Relaxed surfaces of SiOs5Hf4 (P4/mmm)

Miller indices refer to the conventional cell with roughly a = 3.2 Å, c = 15.9 Å. A slab's termination, or an adsorbate's site, needn't be the most stable one. Unless it was free, the lattice is the bulk crystal's, which may come from another functional.

A (001) slab with Hf2 beyond the crystal's formula (10 Hf, 10 Os and 2 Si atoms), relaxed in r2SCAN:
22
Lattice="4.5172 0 0 0 4.5172 0 0 0 30.881" pbc="T T F"
Hf 0 0 7.254
Si 2.259 2.259 7.464
Os 2.259 0 8.801
Os 0 2.259 8.801
Hf 0 0 10.531
Hf 2.259 2.259 10.514
Os 2.259 0 12.149
Os 0 2.259 12.149
Hf 0 0 13.807
Hf 2.259 2.259 13.802
Os 2.259 0 15.44
Os 0 2.259 15.44
Hf 0 0 17.074
Hf 2.259 2.259 17.079
Os 2.259 0 18.732
Os 0 2.259 18.732
Hf 0 0 20.35
Hf 2.259 2.259 20.367
Os 2.259 0 22.08
Os 0 2.259 22.08
Si 2.259 2.259 23.417
Hf 0 0 23.627

A (001) slab with Hf2OsSi beyond the crystal's formula (14 Hf, 16 Os and 4 Si atoms), relaxed in r2SCAN:
34
Lattice="4.5172 0 0 0 4.5172 0 0 0 40.6977" pbc="T T F"
Hf 2.259 2.259 7.502
Si 0 0 7.709
Os 2.259 0 9.05
Os 0 2.259 9.05
Hf 0 0 10.759
Hf 2.259 2.259 10.772
Os 2.259 0 12.399
Os 0 2.259 12.399
Hf 0 0 14.041
Hf 2.259 2.259 14.042
Os 2.259 0 15.688
Os 0 2.259 15.688
Hf 0 0 17.32
Hf 2.259 2.259 17.316
Os 2.259 0 18.96
Os 0 2.259 18.96
Si 0 0 20.349
Si 2.259 2.259 20.349
Os 2.259 0 21.737
Os 0 2.259 21.737
Hf 0 0 23.377
Hf 2.259 2.259 23.382
Os 2.259 0 25.01
Os 0 2.259 25.01
Hf 0 0 26.656
Hf 2.259 2.259 26.655
Os 2.259 0 28.299
Os 0 2.259 28.299
Hf 0 0 29.939
Hf 2.259 2.259 29.925
Os 2.259 0 31.648
Os 0 2.259 31.648
Si 0 0 32.988
Hf 2.259 2.259 33.196

A (001) slab (8 Hf, 10 Os and 2 Si atoms), relaxed in r2SCAN:
20
Lattice="4.5172 0 0 0 4.5172 0 0 0 30.881" pbc="T T F"
Si 0 0 7.913
Os 2.259 0 8.955
Os 0 2.259 8.955
Hf 2.259 2.259 10.433
Hf 0 0 10.603
Os 2.259 0 12.193
Os 0 2.259 12.193
Hf 0 0 13.816
Hf 2.259 2.259 13.781
Os 2.259 0 15.44
Os 0 2.259 15.44
Hf 0 0 17.1
Hf 2.259 2.259 17.065
Os 2.259 0 18.688
Os 0 2.259 18.688
Hf 2.259 2.259 20.278
Hf 0 0 20.448
Os 2.259 0 21.926
Os 0 2.259 21.926
Si 2.259 2.259 22.968
